Relaxed point defects in Sn3GeO8 (Immm)

Each is one defect in a periodic cell, named by the atoms that it adds and removes. Nearby atoms may have rearranged, and its site needn't be the most stable one. Unless it was free, the lattice is the bulk crystal's, which may come from another functional.

One interstitial Ge atom (Ge9O64Sn24, charge +3, atomic moments summing to 0.8 μB), loosely relaxed in r2SCAN:
97
Lattice="6.2385 6.609 -6.627 6.2385 6.609 6.627 6.2385 -6.609 -6.627" pbc="T T T"
Sn 10.893 0.006 -9.96
O 9.358 1.318 -9.934
O 12.422 1.377 -9.896
O 13.934 3.299 -8.726
O 11.016 3.365 -8.717
O 7.899 -0.022 -7.894
O 10.817 -0.022 -7.894
Ge 9.358 -0.001 -6.651
Sn 12.458 0 -6.651
O 9.358 1.913 -6.682
O 12.541 1.975 -6.688
Sn 7.75 3.186 -6.676
Sn 10.967 3.186 -6.676
Sn 14.051 3.329 -6.656
Sn 7.749 -3.189 -6.629
O 9.358 -1.915 -6.622
O 9.358 4.482 -6.585
O 6.258 4.599 -6.627
O 12.459 4.599 -6.627
O 15.597 4.664 -6.632
Ge 9.358 5.935 -5.574
O 7.899 0.02 -5.408
O 10.817 0.02 -5.408
O 14.164 6.625 -5.397
O 17.03 6.625 -5.397
O 7.724 6.634 -5.274
O 10.993 6.632 -5.274
O 7.699 -3.363 -4.588
O 4.782 -3.297 -4.581
O 4.757 3.246 -4.57
O 13.96 3.246 -4.57
O 7.689 3.307 -4.604
O 11.027 3.308 -4.604
O 9.358 5.361 -3.743
Sn 4.762 -0.071 -3.467
O 6.293 -1.375 -3.408
O 9.359 -1.316 -3.369
O 6.258 1.342 -3.369
O 12.459 1.341 -3.371
Sn 9.358 3.274 -3.36
Ge 6.238 -3.304 -3.34
Sn 7.823 -0.004 -3.342
Sn 10.895 -0.005 -3.342
O 9.359 1.297 -3.336
Ge 6.239 3.306 -3.34
Ge 12.478 3.306 -3.34
Sn 15.597 3.335 -3.321
O 6.221 5.271 -3.308
O 12.496 5.27 -3.307
O 15.596 5.313 -3.34
Sn 14.061 6.615 -3.333
O 9.359 7.875 -3.341
O 12.532 7.986 -3.269
Sn 7.718 6.685 -3.208
Sn 11 6.684 -3.208
O 3.12 1.25 -2.931
O 4.788 3.303 -2.075
O 13.928 3.302 -2.076
O 7.722 3.365 -2.111
O 10.995 3.364 -2.111
O 11.022 9.907 -2.099
O 13.939 9.974 -2.09
O 1.483 -0.022 -1.4
O 4.756 -0.023 -1.399
O 7.923 -0.015 -1.277
O 10.793 -0.015 -1.277
O 7.924 6.536 -1.243
O 10.792 6.537 -1.243
Ge 3.12 0.673 -1.102
O 6.221 2.01 -0.05
O 12.495 2.01 -0.05
O 3.12 2.126 -0.09
O 9.358 8.57 -0.07
O 12.414 8.584 -0.062
Sn 6.311 0 -0.02
Ge 9.358 0 -0.025
Sn 12.405 0 -0.021
O 9.358 1.946 -0.047
Sn 7.813 3.281 -0.026
Sn 10.904 3.281 -0.026
Sn 4.728 3.42 -0.002
O 6.302 4.633 0.01
O 9.358 4.649 0.018
O 12.415 4.633 0.01
Ge 9.358 6.61 -0.025
Sn 12.497 6.609 -0.024
Sn 10.904 9.938 -0.029
O 7.925 6.682 1.194
O 10.792 6.683 1.194
O 4.778 3.246 2.039
O 7.695 3.312 2.046
O 6.185 5.234 3.219
Sn 7.716 6.539 3.16
Sn 3.12 3.297 3.291
Ge 6.24 3.305 3.287
Sn 9.358 3.315 3.284
O 9.358 5.346 3.292

One interstitial Sn atom (Ge8O64Sn25, charge +4), loosely relaxed in r2SCAN:
97
Lattice="6.2385 6.609 -6.627 6.2385 6.609 6.627 6.2385 -6.609 -6.627" pbc="T T T"
Sn 10.901 -0.025 -9.962
Sn 9.327 -3.25 -9.903
O 12.512 1.239 -9.887
Ge 12.538 3.048 -9.817
Sn 9.278 3.208 -9.751
O 11.052 3.276 -8.702
O 13.928 3.365 -8.668
O 7.953 -0.07 -7.925
O 10.813 -0.012 -7.888
O 9.335 1.962 -6.685
O 12.516 2.001 -6.659
Ge 15.569 6.542 -6.652
Sn 6.266 6.564 -6.653
O 6.352 -4.653 -6.617
Sn 7.793 -3.241 -6.587
O 9.366 -1.955 -6.592
Ge 9.384 -0.001 -6.635
Sn 12.464 -0.001 -6.637
O 6.254 2.055 -6.623
Sn 10.924 3.267 -6.598
Sn 7.808 3.352 -6.573
Sn 13.999 3.397 -6.601
O 6.229 4.61 -6.584
O 9.39 4.646 -6.623
O 12.421 4.623 -6.617
O 15.613 4.666 -6.638
Ge 9.339 6.616 -6.571
Sn 12.487 6.616 -6.573
O 7.877 -0.009 -5.431
O 10.813 0.046 -5.394
O 14.143 6.55 -5.389
O 7.894 6.575 -5.376
O 10.802 6.656 -5.362
O 17.059 6.66 -5.409
Sn 4.681 -1.65 -4.965
O 11.03 3.267 -4.567
O 13.939 3.345 -4.553
O 4.782 -3.563 -4.55
O 7.622 -3.261 -4.503
O 4.773 3.26 -4.518
O 7.689 3.375 -4.541
O 6.036 -1.169 -3.468
O 3.295 -1.318 -3.449
Sn 7.818 -0.022 -3.354
Sn 9.345 3.307 -3.356
Ge 12.494 3.307 -3.359
Sn 14.021 6.57 -3.356
O 9.374 -1.298 -3.337
Sn 10.919 0.037 -3.34
O 9.34 1.312 -3.319
O 12.518 1.342 -3.329
O 6.39 1.467 -3.27
Ge 6.264 3.382 -3.275
O 6.217 5.257 -3.292
O 9.412 5.299 -3.311
O 12.441 5.275 -3.306
O 15.6 5.312 -3.348
Sn 7.833 6.522 -3.328
Sn 10.908 6.654 -3.331
O 9.315 7.92 -3.272
O 15.575 7.868 -3.303
Sn 9.368 9.922 -3.291
Ge 12.447 9.923 -3.291
O 12.496 7.96 -3.241
Sn 4.716 0.478 -3.036
O 11.032 3.292 -2.151
O 4.773 3.184 -2.05
O 7.743 3.417 -2.02
O 13.887 3.389 -2.03
O 11.017 9.933 -2.039
O 13.88 9.992 -2.004
O 1.706 -0.076 -1.271
O 7.852 -0.102 -1.28
O 10.821 0.135 -1.252
O 7.905 6.555 -1.261
O 4.562 0.021 -1.152
O 10.781 6.646 -1.227
Sn 10.878 2.834 -0.266
Sn 12.555 6.715 -0.18
Ge 9.295 6.869 -0.111
O 9.204 1.849 -0.026
O 3.076 1.969 0.027
O 6.254 2.003 0.016
Sn 4.674 3.275 0.038
O 6.219 4.611 0.037
O 9.32 8.681 -0.041
Sn 10.929 9.948 0.034
Sn 7.778 3.337 0.054
O 12.302 4.63 0.144
O 9.559 4.487 0.166
O 7.97 6.574 1.203
O 10.811 6.874 1.249
O 4.78 3.267 2.092
O 7.714 3.322 2.131
O 6.227 5.268 3.293
Sn 7.802 6.552 3.286
O 9.242 7.967 3.318

One interstitial Sn atom (Ge8O64Sn25, charge +2), loosely relaxed in r2SCAN:
97
Lattice="6.2385 6.609 -6.627 6.2385 6.609 6.627 6.2385 -6.609 -6.627" pbc="T T T"
Sn 10.891 -0.002 -9.956
O 9.358 -1.32 -9.936
O 9.358 1.303 -9.941
O 12.441 1.354 -9.872
O 11.023 3.344 -8.696
O 13.963 3.266 -8.73
O 7.894 0 -7.899
O 10.822 0.002 -7.899
Sn 7.74 -3.182 -6.66
O 9.359 -1.904 -6.69
Ge 9.358 -0.019 -6.653
Sn 12.455 -0.004 -6.661
O 15.597 4.667 -6.658
O 6.241 -4.585 -6.628
O 9.358 1.856 -6.63
O 12.553 1.967 -6.633
Sn 7.746 3.15 -6.62
Sn 10.97 3.149 -6.62
Sn 14.049 3.337 -6.65
O 9.358 4.347 -6.622
O 6.26 4.592 -6.646
O 12.456 4.592 -6.646
Ge 9.359 7.261 -5.582
O 7.894 -0.032 -5.413
O 10.823 -0.03 -5.413
O 14.18 6.604 -5.391
O 17.014 6.605 -5.391
O 7.633 6.674 -5.226
O 11.085 6.677 -5.226
O 4.754 -3.268 -4.572
O 7.68 -3.319 -4.591
O 4.771 3.286 -4.577
O 13.945 3.287 -4.577
O 7.691 3.361 -4.581
O 11.025 3.359 -4.581
O 9.358 7.851 -3.724
Sn 4.78 0.068 -3.503
O 6.312 1.383 -3.474
O 12.406 1.383 -3.474
Sn 9.358 -3.284 -3.364
O 6.272 -1.355 -3.441
O 9.359 -1.305 -3.352
O 9.358 1.314 -3.378
O 9.359 5.347 -3.368
Ge 6.235 -3.301 -3.336
Sn 7.824 -0.003 -3.346
Sn 10.893 -0.002 -3.346
O 3.12 1.252 -3.28
Ge 6.239 3.299 -3.339
Sn 9.358 3.315 -3.345
Ge 12.477 3.299 -3.339
O 6.176 5.226 -3.256
O 12.539 5.226 -3.256
Sn 14.064 6.606 -3.329
Sn 15.597 9.892 -3.324
Sn 7.706 6.542 -3.214
Sn 11.01 6.543 -3.214
O 12.515 7.963 -3.244
O 3.12 -1.246 -3.055
O 4.782 3.237 -2.082
O 13.934 3.239 -2.082
O 7.701 3.31 -2.098
O 11.015 3.309 -2.098
O 10.993 9.874 -2.103
O 13.932 9.953 -2.069
O 4.96 0.033 -1.496
O 7.942 0.007 -1.281
O 10.775 0.008 -1.281
O 7.925 6.667 -1.253
O 10.791 6.669 -1.253
Sn 3.12 -0.6 -1.046
O 6.309 4.637 -0.057
O 12.407 4.637 -0.057
O 9.358 4.655 -0.062
Sn 6.337 0.006 -0.016
Ge 9.358 0.003 -0.029
Sn 12.38 0.006 -0.017
O 9.358 1.949 -0.012
O 6.238 2.025 0
Sn 7.816 3.285 -0.029
Sn 10.901 3.284 -0.029
Sn 4.738 3.426 -0.034
Ge 9.358 6.616 -0.043
Sn 12.5 6.605 -0.034
O 9.358 8.575 -0.002
O 12.402 8.576 -0.005
Sn 10.906 9.945 -0.023
O 3.119 2.204 0.124
O 7.927 6.561 1.169
O 10.789 6.562 1.169
O 4.798 3.29 2.036
O 7.724 3.342 2.055
Sn 7.698 6.676 3.124
O 6.205 5.253 3.185
Ge 6.243 3.308 3.291
Sn 9.358 9.899 3.299
O 7.519 6.64 5.13

One interstitial Sn atom (Ge8O64Sn25, charge +3, atomic moments summing to 0.8 μB), loosely relaxed in r2SCAN:
97
Lattice="6.2385 6.609 -6.627 6.2385 6.609 6.627 6.2385 -6.609 -6.627" pbc="T T T"
Sn 10.89 -0.007 -9.959
O 12.455 1.339 -9.912
O 13.949 3.272 -8.733
O 11.011 3.352 -8.689
O 7.896 -0.006 -7.9
O 10.82 -0.006 -7.9
Sn 7.741 -3.183 -6.677
O 9.358 -1.924 -6.681
Ge 9.358 -0.017 -6.656
Sn 12.456 -0.003 -6.659
O 15.597 4.668 -6.674
O 6.247 -4.589 -6.612
O 9.358 1.875 -6.643
O 12.55 1.97 -6.639
Sn 7.748 3.155 -6.609
Sn 10.968 3.156 -6.609
Sn 14.048 3.338 -6.648
O 6.267 4.602 -6.645
O 12.45 4.602 -6.645
O 9.359 4.395 -6.53
Ge 9.359 7.377 -5.488
O 7.899 -0.025 -5.415
O 10.818 -0.025 -5.415
O 14.175 6.6 -5.393
O 17.019 6.6 -5.393
O 7.731 6.622 -5.275
O 10.986 6.623 -5.275
O 4.763 -3.27 -4.568
O 7.708 -3.343 -4.604
O 4.773 3.278 -4.581
O 7.69 3.348 -4.573
O 11.026 3.347 -4.574
O 13.943 3.278 -4.581
O 9.358 7.869 -3.683
Sn 4.776 0.074 -3.503
O 12.412 1.379 -3.45
O 6.27 -1.349 -3.421
O 9.359 -1.289 -3.351
O 9.358 1.319 -3.373
O 6.306 1.379 -3.45
O 9.359 5.344 -3.355
Ge 6.238 -3.302 -3.341
Sn 9.358 -3.257 -3.333
Sn 7.823 0.009 -3.347
Sn 10.894 0.009 -3.347
O 3.12 1.252 -3.288
Ge 6.237 3.294 -3.341
Sn 9.358 3.313 -3.336
Ge 12.479 3.294 -3.341
O 6.175 5.224 -3.288
O 12.541 5.224 -3.288
O 15.597 5.285 -3.316
Sn 14.065 6.602 -3.332
O 12.5 7.948 -3.284
O 15.596 7.906 -3.319
Sn 15.597 9.883 -3.337
Sn 7.705 6.516 -3.209
Sn 11.012 6.517 -3.209
O 3.12 -1.251 -3.058
O 4.784 3.247 -2.089
O 13.932 3.247 -2.089
O 7.695 3.318 -2.094
O 11.022 3.317 -2.095
O 11.006 9.881 -2.106
O 13.945 9.963 -2.061
O 4.906 0.076 -1.461
O 7.936 0.014 -1.284
O 10.78 0.014 -1.284
O 7.922 6.666 -1.252
O 10.794 6.667 -1.252
Sn 3.119 -0.648 -1.056
Sn 4.737 3.426 -0.05
O 9.358 4.654 -0.056
Sn 6.335 0.009 -0.018
Ge 9.358 0.004 -0.032
Sn 12.381 0.009 -0.019
O 9.358 1.948 -0.004
O 6.232 2.02 0.015
O 3.119 2.124 0.001
Sn 7.818 3.284 -0.027
Sn 10.899 3.284 -0.027
O 6.308 4.635 -0.048
O 12.408 4.635 -0.049
Ge 9.358 6.618 -0.042
Sn 12.499 6.607 -0.031
O 9.358 8.578 -0.014
O 12.405 8.579 -0.012
Sn 10.907 9.947 -0.022
O 7.926 6.563 1.17
O 10.791 6.563 1.17
O 4.77 3.266 2.023
O 7.714 3.339 2.059
Sn 7.703 6.683 3.124
O 6.208 5.26 3.206
Ge 6.24 3.307 3.286
Sn 9.358 9.896 3.292
O 7.572 6.685 5.166

O in place of one Ge atom (Ge7O65Sn24, charge -2), loosely relaxed in r2SCAN:
96
Lattice="6.2385 6.609 -6.627 6.2385 6.609 6.627 6.2385 -6.609 -6.627" pbc="T T T"
Sn 12.477 0.017 -13.222
O 12.479 1.221 -9.989
Sn 9.365 -3.284 -9.94
O 9.378 -1.287 -9.934
Sn 10.953 0.012 -9.933
Sn 15.559 3.273 -9.902
Sn 9.333 3.312 -9.799
O 10.797 3.287 -8.552
O 14.128 3.36 -8.586
O 7.906 0.038 -7.888
O 10.802 0.043 -7.866
O 9.4 -1.942 -6.768
Sn 7.837 -3.32 -6.657
Sn 12.477 0.007 -6.653
Sn 14.039 3.299 -6.661
Ge 9.363 -0.008 -6.631
O 6.228 1.99 -6.599
Sn 7.783 3.301 -6.595
Sn 10.902 3.292 -6.627
O 6.23 4.613 -6.577
O 12.469 4.602 -6.56
Sn 12.474 6.585 -6.647
Ge 15.611 6.587 -6.619
O 9.311 1.93 -6.501
O 12.476 1.994 -6.547
O 9.316 4.662 -6.528
O 15.626 4.666 -6.52
O 7.892 -0.07 -5.391
O 10.819 -0.034 -5.384
O 7.923 6.638 -5.403
O 10.816 6.627 -5.397
O 14.141 6.625 -5.4
O 17.046 6.615 -5.388
O 8.064 -3.422 -4.751
O 4.708 -3.032 -4.598
O 11.014 3.309 -4.562
O 13.944 3.316 -4.57
O 4.786 3.25 -4.544
O 7.669 3.251 -4.539
O 5.981 -2.758 -4.067
O 6.121 -1.305 -3.39
Ge 12.487 3.307 -3.36
O 15.604 7.922 -3.395
O 9.373 -1.3 -3.328
Sn 7.811 -0.045 -3.332
Sn 10.902 -0.007 -3.32
Sn 4.605 0.055 -3.325
O 6.242 1.298 -3.292
O 9.346 1.297 -3.325
O 12.458 1.349 -3.33
Ge 6.237 3.297 -3.281
Sn 9.336 3.295 -3.333
O 6.248 5.175 -3.29
O 9.335 5.288 -3.328
O 12.495 5.265 -3.333
Sn 7.786 6.637 -3.32
Sn 10.914 6.58 -3.328
Sn 14.058 6.628 -3.332
O 9.4 7.863 -3.263
O 12.479 7.937 -3.313
Ge 12.458 9.902 -3.306
O 4.787 3.253 -2.058
O 11.021 3.308 -2.119
O 13.921 3.303 -2.095
O 11.041 9.912 -2.054
O 7.709 3.25 -2.041
O 13.868 9.908 -2.026
O 4.575 -0.058 -1.267
O 1.634 -0.021 -1.258
O 7.908 -0.017 -1.26
O 10.818 0.005 -1.248
O 7.919 6.601 -1.233
O 10.821 6.579 -1.248
O 3.167 1.915 -0.179
Sn 10.933 3.341 -0.099
O 12.501 4.609 -0.08
Ge 3.114 -0.009 -0.014
O 6.25 1.983 0.007
O 9.388 1.973 0.021
O 12.456 2.023 -0.012
Sn 4.681 3.288 0.028
Sn 7.8 3.295 0.033
O 6.242 4.6 -0.011
O 9.351 4.648 -0.036
Ge 9.355 6.619 -0.002
Sn 12.479 6.604 -0.014
Sn 10.912 9.912 0.006
O 9.386 8.54 0.086
O 7.892 6.581 1.246
O 10.809 6.578 1.239
O 4.808 3.29 2.082
O 7.71 3.31 2.106
O 6.22 5.262 3.315
O 9.317 5.327 3.299
Sn 7.764 6.605 3.305
O 9.301 7.936 3.306

O in place of one Ge atom (Ge7O65Sn24, charge -4), loosely relaxed in r2SCAN:
96
Lattice="6.2385 6.609 -6.627 6.2385 6.609 6.627 6.2385 -6.609 -6.627" pbc="T T T"
Sn 10.925 0.026 -9.966
O 12.462 1.214 -9.994
O 14.367 2.721 -8.638
O 10.767 3.335 -8.538
O 13.552 3.982 -8.451
O 7.871 0.02 -7.885
O 10.791 0.041 -7.877
O 9.384 -1.932 -6.763
Sn 12.466 0.036 -6.673
Sn 7.784 3.305 -6.652
Sn 7.794 -3.3 -6.638
Sn 6.221 -0.024 -6.59
Ge 9.345 0.01 -6.646
O 12.47 2.024 -6.561
Sn 10.888 3.325 -6.625
Sn 14.001 3.364 -6.593
O 15.611 4.668 -6.575
O 9.313 1.94 -6.522
O 9.299 4.681 -6.509
O 12.393 4.653 -6.294
O 7.92 -0.035 -5.409
O 10.814 -0.021 -5.391
O 7.892 6.637 -5.417
O 14.13 6.635 -5.39
O 17.013 6.625 -5.42
O 10.795 6.661 -5.396
O 4.547 -3.337 -4.714
O 7.913 -3.262 -4.719
O 4.759 3.307 -4.59
O 7.684 3.296 -4.585
O 10.985 3.247 -4.532
O 13.918 3.291 -4.531
O 6.166 -1.19 -3.549
O 9.416 7.848 -3.43
Sn 3.202 -3.299 -3.32
O 9.371 -1.323 -3.283
Sn 7.747 -0.088 -3.321
Sn 4.662 0.01 -3.336
Sn 10.883 -0.008 -3.329
O 9.301 1.267 -3.317
O 12.455 1.336 -3.312
O 6.225 1.423 -3.315
Ge 6.228 3.304 -3.339
Sn 9.316 3.277 -3.313
Ge 12.452 3.289 -3.308
Sn 15.596 3.307 -3.328
O 6.23 5.189 -3.332
O 12.474 5.245 -3.309
O 9.326 5.283 -3.326
O 15.6 5.306 -3.327
Sn 7.778 6.649 -3.336
Sn 10.909 6.563 -3.331
Sn 14.038 6.61 -3.321
O 12.471 7.929 -3.346
O 15.565 7.889 -3.314
O 4.762 3.306 -2.087
O 7.682 3.307 -2.069
O 10.996 3.294 -2.078
O 13.923 3.302 -2.083
O 11.043 9.888 -2.111
O 13.918 9.909 -2.084
O 1.636 -0.023 -1.265
O 4.556 -0.041 -1.254
O 10.804 -0.015 -1.268
O 7.908 6.631 -1.255
O 10.807 6.656 -1.266
O 7.868 -0.004 -1.245
O 3.141 1.943 -0.129
O 9.307 1.938 -0.14
O 12.465 2.001 -0.1
O 12.457 4.607 -0.113
O 9.317 4.681 -0.122
Ge 3.102 0.001 -0.013
Sn 6.212 -0.004 -0.011
Ge 9.335 0.011 -0.026
Sn 12.457 0.013 0.007
O 6.23 2.006 -0.036
Sn 4.672 3.316 -0.04
Sn 7.791 3.318 0
Sn 10.891 3.303 0.002
O 6.23 4.63 -0.049
Ge 9.335 6.628 -0.018
O 12.463 8.598 0.003
Sn 10.892 9.895 -0.041
O 12.45 11.216 -0.012
O 9.343 8.576 0.164
O 7.864 6.593 1.233
O 10.758 6.616 1.205
O 4.845 3.312 2.015
O 7.684 3.306 2.06
Sn 3.138 3.271 3.171
Ge 6.261 3.293 3.302
O 6.218 5.268 3.303
O 9.316 5.337 3.286
Sn 7.78 6.601 3.298
O 9.336 7.919 3.314

O in place of one Ge atom (Ge7O65Sn24, charge -1, atomic moments summing to 0.9 μB), loosely relaxed in r2SCAN:
96
Lattice="6.2385 6.609 -6.627 6.2385 6.609 6.627 6.2385 -6.609 -6.627" pbc="T T T"
Sn 12.478 0.007 -13.235
O 12.478 1.224 -9.977
O 9.375 -1.288 -9.939
Sn 10.94 0.011 -9.936
Sn 15.569 3.284 -9.891
Sn 9.296 3.312 -9.813
O 10.784 3.292 -8.568
O 14.1 3.381 -8.614
O 7.905 0.023 -7.888
O 10.8 0.032 -7.868
Sn 7.83 -3.314 -6.705
O 9.393 -1.953 -6.739
Sn 12.479 0.007 -6.652
Sn 14.037 3.304 -6.671
Ge 9.364 -0.006 -6.633
O 6.228 1.987 -6.609
O 12.476 1.997 -6.575
Sn 7.779 3.295 -6.59
Sn 10.903 3.293 -6.622
O 6.231 4.608 -6.579
O 12.465 4.605 -6.598
Ge 9.349 6.593 -6.634
Sn 12.475 6.591 -6.641
Ge 15.615 6.582 -6.615
O 9.317 1.935 -6.527
O 9.315 4.654 -6.541
O 15.627 4.658 -6.532
O 7.898 -0.055 -5.387
O 10.819 -0.03 -5.388
O 7.914 6.631 -5.401
O 10.811 6.62 -5.4
O 14.143 6.621 -5.402
O 17.054 6.611 -5.389
O 7.961 -3.348 -4.732
O 11.013 3.314 -4.569
O 13.941 3.321 -4.584
O 4.815 -3.036 -4.541
O 4.797 3.236 -4.543
O 7.666 3.237 -4.533
O 5.966 -2.834 -3.777
O 6.147 -1.354 -3.508
Ge 12.487 3.315 -3.377
O 15.6 7.93 -3.401
O 9.381 -1.297 -3.34
Sn 7.846 -0.012 -3.327
Sn 10.923 -0.002 -3.325
Sn 4.597 0.053 -3.327
O 6.244 1.249 -3.288
O 9.375 1.308 -3.321
O 12.466 1.356 -3.332
Ge 6.237 3.308 -3.28
Sn 9.342 3.305 -3.34
Sn 15.601 3.328 -3.337
O 6.243 5.184 -3.286
O 9.337 5.295 -3.329
O 12.489 5.271 -3.34
Sn 7.786 6.625 -3.319
Sn 10.909 6.589 -3.329
Sn 14.054 6.624 -3.335
O 9.383 7.883 -3.301
O 12.472 7.942 -3.317
Ge 12.444 9.901 -3.307
O 4.785 3.236 -2.065
O 11.027 3.321 -2.126
O 13.922 3.316 -2.114
O 11.036 9.913 -2.051
O 7.71 3.242 -2.045
O 13.86 9.907 -2.024
O 4.571 -0.051 -1.271
O 1.645 -0.016 -1.26
O 7.913 -0.02 -1.261
O 10.817 0.004 -1.251
O 7.925 6.588 -1.234
O 10.816 6.577 -1.25
O 3.151 1.932 -0.106
Sn 10.943 3.324 -0.114
O 6.254 1.985 0.013
O 9.398 1.974 0.037
O 12.469 2.017 -0.015
Sn 4.695 3.293 0.014
Sn 7.807 3.295 0.03
O 6.25 4.601 -0.015
O 9.376 4.633 0.011
O 12.499 4.605 -0.03
Ge 9.357 6.621 0.002
Sn 12.479 6.605 -0.011
Sn 10.918 9.907 0.011
O 9.378 8.547 0.062
O 7.894 6.584 1.242
O 10.808 6.598 1.24
O 4.783 3.296 2.076
O 7.693 3.312 2.101
O 6.224 5.258 3.316
O 9.321 5.32 3.287
Sn 7.763 6.607 3.3
O 9.298 7.936 3.308

O in place of one Ge atom (Ge7O65Sn24, charge -3, atomic moments summing to 0.9 μB), loosely relaxed in r2SCAN:
96
Lattice="6.2385 6.609 -6.627 6.2385 6.609 6.627 6.2385 -6.609 -6.627" pbc="T T T"
Sn 12.481 0.018 -13.226
O 12.47 1.204 -9.954
O 9.37 -1.304 -9.936
Sn 10.937 0.001 -9.929
Sn 15.553 3.31 -9.897
Sn 9.319 3.295 -9.801
O 10.787 3.289 -8.56
O 14.137 3.297 -8.57
O 7.887 0.022 -7.879
O 10.803 0.04 -7.858
O 9.391 -1.929 -6.772
Sn 14.048 3.302 -6.653
Sn 7.818 -3.302 -6.638
Sn 6.243 -0.013 -6.605
Ge 9.359 -0.003 -6.627
Sn 12.48 0.014 -6.648
O 6.231 1.995 -6.588
Sn 7.788 3.307 -6.598
Sn 10.906 3.302 -6.641
O 6.232 4.619 -6.585
Ge 15.604 6.603 -6.62
O 9.315 1.937 -6.515
O 12.478 2 -6.543
O 12.478 4.605 -6.549
O 9.32 4.669 -6.521
O 15.629 4.675 -6.529
O 7.913 -0.045 -5.391
O 10.825 -0.024 -5.38
O 10.824 6.637 -5.381
O 14.134 6.63 -5.379
O 17.041 6.64 -5.387
O 7.92 6.652 -5.396
O 4.485 -3.396 -4.728
O 8.084 -3.359 -4.747
O 4.774 3.309 -4.551
O 7.687 3.307 -4.555
O 11.022 3.306 -4.576
O 13.957 3.305 -4.567
O 5.768 -3.163 -4.262
Sn 9.336 3.313 -3.353
Ge 12.497 3.3 -3.368
O 9.389 -1.269 -3.293
O 6.249 -1.172 -3.258
Sn 4.703 0.009 -3.299
Sn 7.802 0.001 -3.306
Sn 10.921 0.003 -3.317
O 3.129 1.299 -3.312
O 9.36 1.316 -3.324
O 12.49 1.345 -3.335
O 6.248 1.435 -3.302
Sn 3.138 3.303 -3.3
Ge 6.237 3.315 -3.284
O 6.252 5.191 -3.295
O 9.346 5.307 -3.322
O 12.481 5.257 -3.333
Sn 10.916 6.603 -3.317
Sn 14.045 6.603 -3.319
Sn 7.794 6.651 -3.309
O 9.4 7.886 -3.271
O 12.481 7.941 -3.304
O 15.576 7.892 -3.327
Ge 12.456 9.91 -3.31
O 11.024 3.302 -2.15
O 13.925 3.303 -2.093
O 11.043 9.92 -2.052
O 4.78 3.309 -2.044
O 7.723 3.306 -2.046
O 13.861 9.916 -2.025
O 1.648 -0.032 -1.256
O 4.561 -0.043 -1.232
O 7.93 0.005 -1.225
O 10.833 0.01 -1.246
O 7.924 6.612 -1.225
O 10.83 6.598 -1.242
O 3.154 1.928 -0.172
O 9.347 1.956 -0.064
O 12.465 2.014 -0.065
Sn 10.909 3.305 -0.148
O 12.464 4.599 -0.089
O 9.35 4.652 -0.057
Ge 3.12 0.005 -0.002
Sn 6.242 -0.02 -0.026
O 6.237 1.995 -0.003
Sn 4.665 3.301 0.031
Sn 7.792 3.302 0.023
O 6.237 4.61 0.003
Ge 9.367 6.615 0.007
Sn 10.913 9.916 0.01
O 9.395 8.54 0.108
O 7.901 6.581 1.249
O 10.813 6.565 1.246
O 4.81 3.302 2.085
O 7.697 3.299 2.101
O 6.244 5.271 3.314
O 9.36 5.308 3.28
Sn 7.815 6.596 3.308

O in place of one Ge atom (Ge7O65Sn24, charge +1, atomic moments summing to 0.8 μB), loosely relaxed in r2SCAN:
96
Lattice="6.2385 6.609 -6.627 6.2385 6.609 6.627 6.2385 -6.609 -6.627" pbc="T T T"
Sn 10.921 -0.042 -9.927
O 12.476 1.171 -9.851
Sn 9.29 3.306 -9.862
O 10.838 3.304 -8.619
O 14.104 3.303 -8.622
O 7.906 0.002 -7.887
O 10.776 -0.036 -7.855
Sn 7.783 -3.304 -6.798
O 12.474 1.999 -6.653
O 12.474 4.603 -6.657
O 9.32 -1.983 -6.577
Ge 9.345 0.004 -6.613
O 9.339 1.95 -6.591
O 6.236 1.999 -6.613
Sn 7.784 3.304 -6.604
Sn 10.911 3.301 -6.61
Sn 14.037 3.301 -6.615
O 6.235 4.608 -6.61
O 9.341 4.655 -6.597
O 15.608 4.655 -6.596
Ge 9.344 6.603 -6.612
Ge 15.606 6.601 -6.612
O 7.887 -0.011 -5.385
O 10.811 -0.012 -5.384
O 7.891 6.608 -5.385
O 10.812 6.616 -5.387
O 14.138 6.616 -5.387
O 17.061 6.61 -5.385
O 5.067 -3.288 -4.631
O 7.405 -3.287 -4.629
O 4.785 3.301 -4.553
O 7.689 3.302 -4.554
O 11.017 3.306 -4.587
O 13.932 3.307 -4.589
O 6.234 -3.254 -3.933
O 9.325 -1.323 -3.363
Sn 9.34 3.305 -3.352
Ge 12.475 3.305 -3.392
O 9.326 7.934 -3.367
O 15.626 7.935 -3.367
Sn 4.681 0.049 -3.303
Sn 7.792 0.046 -3.303
Sn 10.91 -0.014 -3.327
O 9.369 1.305 -3.327
O 12.475 1.341 -3.347
O 6.238 1.424 -3.303
Ge 6.237 3.307 -3.279
O 6.238 5.182 -3.29
O 9.367 5.305 -3.324
O 12.475 5.269 -3.347
O 15.584 5.305 -3.325
Sn 7.793 6.568 -3.299
Sn 10.908 6.622 -3.33
Sn 14.042 6.623 -3.33
O 12.475 7.962 -3.312
Ge 12.473 9.913 -3.302
O 6.235 -1.168 -3.186
Sn 9.416 9.914 -3.228
O 11.026 3.304 -2.158
O 13.925 3.305 -2.158
O 4.749 3.3 -2.046
O 7.725 3.3 -2.046
O 11.06 9.912 -2.037
O 13.888 9.914 -2.039
O 1.665 -0.002 -1.258
O 10.807 -0.002 -1.258
O 10.805 6.611 -1.259
O 4.534 0.041 -1.231
O 7.938 0.041 -1.23
O 7.936 6.572 -1.227
Sn 10.928 3.305 -0.173
O 12.475 2.003 -0.073
O 12.475 4.608 -0.082
Sn 6.236 -0.005 -0.032
O 6.236 2.003 0.016
Sn 4.673 3.301 0.017
Sn 7.799 3.301 0.016
O 6.236 4.601 0.014
Sn 6.236 6.608 -0.022
Ge 9.366 6.614 0.016
Sn 12.475 6.617 -0.015
O 9.371 8.558 0.038
Sn 10.925 9.912 0.025
O 3.078 1.981 0.054
O 9.395 1.981 0.056
O 9.392 4.626 0.051
O 7.9 6.596 1.244
O 10.825 6.599 1.242
O 4.773 3.304 2.09
O 7.695 3.305 2.089
O 6.236 5.255 3.315
O 9.388 5.287 3.264
Sn 7.801 6.595 3.301
O 9.342 7.915 3.3
Sn 9.372 9.915 3.274
Sn 6.236 6.601 6.619
